Relaxed structures from a DFT study of CH2CHCCH adsorbed on Cu(111)

They can include metastable forms and reference structures, such as a clean host or a free molecule. Learned potentials proposed many of the starting structures, and made any amorphous part.

A slab (C4Cu64H4), relaxed in rev-vdW-DF2 with the first 32 atoms held:
72
Lattice="10.2041 0 0 -5.102 8.837 0 0 0 22.5" pbc="T T F"
Cu 1.276 0.736 6
Cu 3.826 0.736 6
Cu 6.378 0.736 6
Cu 8.929 0.736 6
Cu 0 2.946 6
Cu 2.551 2.946 6
Cu 5.102 2.946 6
Cu 7.653 2.946 6
Cu -1.276 5.155 6
Cu 1.275 5.155 6
Cu 3.826 5.155 6
Cu 6.378 5.155 6
Cu -2.551 7.364 6
Cu 0 7.364 6
Cu 2.551 7.364 6
Cu 5.102 7.364 6
Cu 0 0 8.083
Cu 2.551 0 8.083
Cu 5.102 0 8.083
Cu 7.653 0 8.083
Cu -1.276 2.209 8.083
Cu 1.275 2.209 8.083
Cu 3.826 2.209 8.083
Cu 6.378 2.209 8.083
Cu -2.551 4.418 8.083
Cu 0 4.418 8.083
Cu 2.551 4.418 8.083
Cu 5.102 4.418 8.083
Cu -3.827 6.628 8.083
Cu -1.276 6.628 8.083
Cu 1.276 6.628 8.083
Cu 3.826 6.628 8.083
Cu 6.349 3.702 10.138
Cu 5.08 5.906 10.132
Cu -3.851 8.115 10.133
Cu -1.306 8.117 10.137
Cu 3.811 8.111 10.129
Cu -0.036 1.501 10.168
Cu 2.516 1.51 10.158
Cu 5.07 1.494 10.15
Cu 7.623 1.485 10.15
Cu -1.292 3.687 10.163
Cu 1.23 3.709 10.153
Cu 3.776 3.695 10.165
Cu -2.548 5.889 10.169
Cu -0.015 5.905 10.158
Cu 2.513 5.91 10.167
Cu 1.252 8.121 10.15
Cu 1.232 0.716 12.188
Cu 8.86 0.72 12.2
Cu 3.776 0.773 12.199
Cu 6.321 0.771 12.226
Cu 7.573 2.949 12.193
Cu 5.047 2.975 12.205
Cu 3.827 5.205 12.191
Cu 6.35 5.176 12.202
Cu -2.582 7.381 12.199
Cu -0.043 7.436 12.193
Cu 2.533 7.433 12.2
Cu 5.076 7.381 12.208
Cu -0.107 2.845 12.312
Cu 2.454 3.006 12.27
Cu -1.275 5.155 12.272
Cu 1.304 5.305 12.285
C 1.17 3.699 13.735
C 0.014 4.455 13.672
H -0.465 4.786 14.607
H 2.103 1.273 14.756
C 1.854 3.373 14.993
C 2.25 2.154 15.388
H 2.014 4.231 15.659
H 2.713 2.002 16.363

A slab (C4Cu64H4), relaxed in rev-vdW-DF2 with the first 32 atoms held:
72
Lattice="10.2041 0 0 -5.102 8.837 0 0 0 22.5" pbc="T T F"
Cu 1.276 0.736 6
Cu 3.826 0.736 6
Cu 6.378 0.736 6
Cu 8.929 0.736 6
Cu 0 2.946 6
Cu 2.551 2.946 6
Cu 5.102 2.946 6
Cu 7.653 2.946 6
Cu -1.276 5.155 6
Cu 1.275 5.155 6
Cu 3.826 5.155 6
Cu 6.378 5.155 6
Cu -2.551 7.364 6
Cu 0 7.364 6
Cu 2.551 7.364 6
Cu 5.102 7.364 6
Cu 0 0 8.083
Cu 2.551 0 8.083
Cu 5.102 0 8.083
Cu 7.653 0 8.083
Cu -1.276 2.209 8.083
Cu 1.275 2.209 8.083
Cu 3.826 2.209 8.083
Cu 6.378 2.209 8.083
Cu -2.551 4.418 8.083
Cu 0 4.418 8.083
Cu 2.551 4.418 8.083
Cu 5.102 4.418 8.083
Cu -3.827 6.628 8.083
Cu -1.276 6.628 8.083
Cu 1.276 6.628 8.083
Cu 3.826 6.628 8.083
Cu 2.524 1.489 10.148
Cu 3.802 3.708 10.141
Cu 5.065 5.911 10.135
Cu -3.869 8.114 10.128
Cu -1.304 8.124 10.149
Cu 1.249 8.119 10.142
Cu 3.789 8.116 10.131
Cu -0.03 1.504 10.165
Cu 5.08 1.496 10.153
Cu 7.629 1.512 10.172
Cu -1.286 3.708 10.159
Cu 1.24 3.694 10.153
Cu 6.377 3.699 10.162
Cu -2.563 5.909 10.168
Cu -0.045 5.905 10.169
Cu 2.487 5.899 10.173
Cu 1.262 0.725 12.197
Cu 8.889 0.719 12.191
Cu 3.806 0.769 12.223
Cu 6.349 0.772 12.203
Cu 2.555 2.953 12.19
Cu 5.083 2.978 12.196
Cu 3.772 5.177 12.2
Cu 6.299 5.207 12.191
Cu -2.614 7.435 12.196
Cu -0.036 7.43 12.19
Cu 2.502 7.383 12.2
Cu 5.045 7.386 12.209
Cu 0.035 2.86 12.281
Cu 7.675 2.992 12.286
Cu 1.189 5.163 12.27
Cu -1.396 5.294 12.314
C -1.286 3.789 13.745
C -0.043 4.389 13.681
H 0.485 4.636 14.617
H 6.337 4.169 14.732
C -1.917 3.356 14.996
C 7.025 3.609 15.374
H -1.258 2.793 15.671
H 6.651 3.28 16.344

A slab (C4Cu64H4), relaxed in rev-vdW-DF2 with the first 32 atoms held:
72
Lattice="10.2041 0 0 -5.102 8.837 0 0 0 22.5" pbc="T T F"
Cu 1.276 0.736 6
Cu 3.826 0.736 6
Cu 6.378 0.736 6
Cu 8.929 0.736 6
Cu 0 2.946 6
Cu 2.551 2.946 6
Cu 5.102 2.946 6
Cu 7.653 2.946 6
Cu -1.276 5.155 6
Cu 1.275 5.155 6
Cu 3.826 5.155 6
Cu 6.378 5.155 6
Cu -2.551 7.364 6
Cu 0 7.364 6
Cu 2.551 7.364 6
Cu 5.102 7.364 6
Cu 0 0 8.083
Cu 2.551 0 8.083
Cu 5.102 0 8.083
Cu 7.653 0 8.083
Cu -1.276 2.209 8.083
Cu 1.275 2.209 8.083
Cu 3.826 2.209 8.083
Cu 6.378 2.209 8.083
Cu -2.551 4.418 8.083
Cu 0 4.418 8.083
Cu 2.551 4.418 8.083
Cu 5.102 4.418 8.083
Cu -3.827 6.628 8.083
Cu -1.276 6.628 8.083
Cu 1.276 6.628 8.083
Cu 3.826 6.628 8.083
Cu 7.629 1.498 10.141
Cu -1.313 3.702 10.136
Cu -2.588 5.909 10.133
Cu -0.042 5.905 10.127
Cu 2.52 5.917 10.145
Cu 5.074 5.91 10.14
Cu 1.248 8.116 10.146
Cu -0.001 1.49 10.164
Cu 2.538 1.499 10.155
Cu 5.065 1.485 10.161
Cu 1.261 3.699 10.17
Cu 3.784 3.694 10.171
Cu 6.315 3.69 10.174
Cu -3.852 8.138 10.166
Cu -1.307 8.131 10.163
Cu 3.804 8.125 10.154
Cu 6.38 0.743 12.186
Cu 8.91 0.768 12.204
Cu -0.082 2.996 12.199
Cu 7.6 2.966 12.2
Cu -1.332 5.179 12.207
Cu 1.211 5.226 12.197
Cu 3.785 5.224 12.18
Cu 6.328 5.178 12.196
Cu -2.594 7.349 12.194
Cu -0.014 7.355 12.194
Cu 2.529 7.398 12.223
Cu 5.07 7.402 12.202
Cu 3.85 0.652 12.281
Cu 1.286 0.781 12.282
Cu 5.017 2.955 12.278
Cu 2.434 3.088 12.312
C 2.555 1.505 13.692
C 3.727 2.228 13.721
H 2.079 1.2 14.637
H 4.253 4.72 14.839
C 4.487 2.606 14.918
C 4.67 3.858 15.367
H 4.927 1.763 15.467
H 5.231 4.051 16.281

A slab (C4Cu64H4), relaxed in rev-vdW-DF2 with the first 32 atoms held:
72
Lattice="10.2041 0 0 -5.102 8.837 0 0 0 22.5" pbc="T T F"
Cu 1.276 0.736 6
Cu 3.826 0.736 6
Cu 6.378 0.736 6
Cu 8.929 0.736 6
Cu 0 2.946 6
Cu 2.551 2.946 6
Cu 5.102 2.946 6
Cu 7.653 2.946 6
Cu -1.276 5.155 6
Cu 1.275 5.155 6
Cu 3.826 5.155 6
Cu 6.378 5.155 6
Cu -2.551 7.364 6
Cu 0 7.364 6
Cu 2.551 7.364 6
Cu 5.102 7.364 6
Cu 0 0 8.083
Cu 2.551 0 8.083
Cu 5.102 0 8.083
Cu 7.653 0 8.083
Cu -1.276 2.209 8.083
Cu 1.275 2.209 8.083
Cu 3.826 2.209 8.083
Cu 6.378 2.209 8.083
Cu -2.551 4.418 8.083
Cu 0 4.418 8.083
Cu 2.551 4.418 8.083
Cu 5.102 4.418 8.083
Cu -3.827 6.628 8.083
Cu -1.276 6.628 8.083
Cu 1.276 6.628 8.083
Cu 3.826 6.628 8.083
Cu 7.624 1.491 10.137
Cu 6.353 3.696 10.133
Cu -2.575 5.903 10.133
Cu -0.031 5.907 10.138
Cu 5.086 5.9 10.129
Cu -0.019 1.479 10.158
Cu 2.505 1.499 10.153
Cu 5.053 1.485 10.159
Cu -1.272 3.681 10.169
Cu 1.263 3.694 10.163
Cu 3.784 3.7 10.168
Cu 2.526 5.911 10.15
Cu -3.861 8.125 10.167
Cu -1.312 8.138 10.165
Cu 1.241 8.118 10.15
Cu 3.797 8.111 10.15
Cu 8.845 0.738 12.193
Cu 6.321 0.762 12.199
Cu 5.098 2.994 12.188
Cu 7.623 2.965 12.199
Cu -1.307 5.168 12.202
Cu 1.233 5.223 12.193
Cu 3.807 5.224 12.199
Cu 6.351 5.169 12.208
Cu -2.593 7.339 12.192
Cu 5.034 7.346 12.2
Cu -0.053 7.399 12.206
Cu 2.493 7.397 12.226
Cu 1.161 0.637 12.288
Cu 3.726 0.791 12.271
Cu 0 2.945 12.271
Cu 2.585 3.091 12.31
C 2.488 1.562 13.738
C 1.252 2.18 13.671
H 0.726 2.432 14.605
H 5.062 1.957 14.75
C 3.11 1.146 15.002
C 4.366 1.408 15.392
H 2.441 0.599 15.679
H 4.726 1.097 16.372

A slab (C4Cu64H4), relaxed in rev-vdW-DF2 with the first 32 atoms held:
72
Lattice="10.2041 0 0 -5.102 8.837 0 0 0 22.5" pbc="T T F"
Cu 1.276 0.736 6
Cu 3.826 0.736 6
Cu 6.378 0.736 6
Cu 8.929 0.736 6
Cu 0 2.946 6
Cu 2.551 2.946 6
Cu 5.102 2.946 6
Cu 7.653 2.946 6
Cu -1.276 5.155 6
Cu 1.275 5.155 6
Cu 3.826 5.155 6
Cu 6.378 5.155 6
Cu -2.551 7.364 6
Cu 0 7.364 6
Cu 2.551 7.364 6
Cu 5.102 7.364 6
Cu 0 0 8.083
Cu 2.551 0 8.083
Cu 5.102 0 8.083
Cu 7.653 0 8.083
Cu -1.276 2.209 8.083
Cu 1.275 2.209 8.083
Cu 3.826 2.209 8.083
Cu 6.378 2.209 8.083
Cu -2.551 4.418 8.083
Cu 0 4.418 8.083
Cu 2.551 4.418 8.083
Cu 5.102 4.418 8.083
Cu -3.827 6.628 8.083
Cu -1.276 6.628 8.083
Cu 1.276 6.628 8.083
Cu 3.826 6.628 8.083
Cu 2.514 1.492 10.135
Cu -1.302 3.7 10.142
Cu 1.238 3.698 10.131
Cu 3.784 3.695 10.128
Cu 6.349 3.705 10.149
Cu 5.075 5.907 10.148
Cu -3.851 8.126 10.141
Cu -0.064 1.481 10.173
Cu 5.09 1.49 10.168
Cu 7.608 1.487 10.169
Cu -2.573 5.914 10.153
Cu -0.024 5.93 10.172
Cu 2.521 5.922 10.165
Cu -1.276 8.117 10.162
Cu 1.265 8.126 10.159
Cu 3.791 8.113 10.153
Cu 1.221 0.758 12.2
Cu 3.748 0.788 12.191
Cu -0.049 2.964 12.2
Cu 2.494 2.967 12.209
Cu 5.039 3.016 12.196
Cu 7.617 3.011 12.19
Cu 1.236 5.137 12.191
Cu 3.814 5.143 12.197
Cu -1.304 5.19 12.203
Cu 6.357 5.187 12.223
Cu -2.57 7.396 12.196
Cu 5.106 7.371 12.19
Cu 8.842 0.745 12.27
Cu 6.257 0.875 12.315
Cu 2.585 7.278 12.28
Cu 0.022 7.41 12.286
C 1.266 8.207 13.744
C 2.509 8.806 13.681
H 8.14 0.214 14.616
H -1.315 8.592 14.733
C 0.632 7.769 14.992
C -0.631 8.024 15.371
H 1.288 7.201 15.665
H -1.006 7.691 16.339
